Relaxed crystal structures

ThRhP (P63/mmc), relaxed in r2SCAN:
{"group": "P6_3/mmc", "cell": {"a": 4.183, "c": 7.801}, "sites": [["Th", "2a", 0, 0, 0], ["Rh", "2c", "1/3", "2/3", 0.25], ["P", "2d", "1/3", "2/3", 0.75]]}

ThIrP (P63/mmc), relaxed in r2SCAN:
{"group": "P6_3/mmc", "cell": {"a": 4.169, "c": 7.957}, "sites": [["Th", "2a", 0, 0, 0], ["Ir", "2c", "1/3", "2/3", 0.25], ["P", "2d", "1/3", "2/3", 0.75]]}

RuP2 (Pnnm), relaxed in r2SCAN:
{"group": "Pnnm", "cell": {"a": 5.116, "b": 5.902, "c": 2.897}, "sites": [["Ru", "2a", 0, 0, 0], ["P", "4g", 0.1628, 0.3736, 0]]}

ThRu2P2 (I4/mmm), relaxed in r2SCAN:
{"group": "I4/mmm", "cell": {"a": 4.019, "c": 10.514}, "sites": [["Th", "2a", 0, 0, 0], ["Ru", "4d", 0, 0.5, 0.25], ["P", "4e", 0, 0, 0.362]]}

ThRhP (I41md), relaxed in r2SCAN:
{"group": "I4_1md", "cell": {"a": 4.054, "c": 14.503}, "sites": [["Th", "4a", 0, 0, 0], ["Rh", "4a", 0, 0, 0.5853], ["P", "4a", 0, 0, 0.4193]]}

ThIrP (I41md), relaxed in r2SCAN:
{"group": "I4_1md", "cell": {"a": 4.088, "c": 14.399}, "sites": [["Th", "4a", 0, 0, 0], ["Ir", "4a", 0, 0, 0.5867], ["P", "4a", 0, 0, 0.4195]]}

ThCoP (P63/mmc), relaxed in r2SCAN:
{"group": "P6_3/mmc", "cell": {"a": 3.963, "c": 7.942}, "sites": [["Th", "2a", 0, 0, 0], ["Co", "2c", "1/3", "2/3", 0.25], ["P", "2d", "1/3", "2/3", 0.75]]}

ThRhP (P63/mmc), relaxed in r2SCAN:
{"group": "P6_3/mmc", "cell": {"a": 4.208, "c": 15.408}, "sites": [["Th", "2a", 0, 0, 0], ["Th", "2b", 0, 0, 0.25], ["Rh", "4f", "1/3", "2/3", 0.1323], ["P", "4f", "1/3", "2/3", 0.6194]]}

ThRhP (P-6m2), relaxed in r2SCAN:
{"group": "P-6m2", "cell": {"a": 4.199, "c": 3.873}, "sites": [["Th", "1a", 0, 0, 0], ["Rh", "1d", "1/3", "2/3", 0.5], ["P", "1f", "2/3", "1/3", 0.5]]}

ThRhP (P-3m1), relaxed in r2SCAN:
{"group": "P-3m1", "cell": {"a": 4.17, "c": 7.847}, "sites": [["Th", "1a", 0, 0, 0], ["Th", "1b", 0, 0, 0.5], ["Rh", "2d", "1/3", "2/3", 0.2363], ["P", "2d", "1/3", "2/3", 0.7355]]}
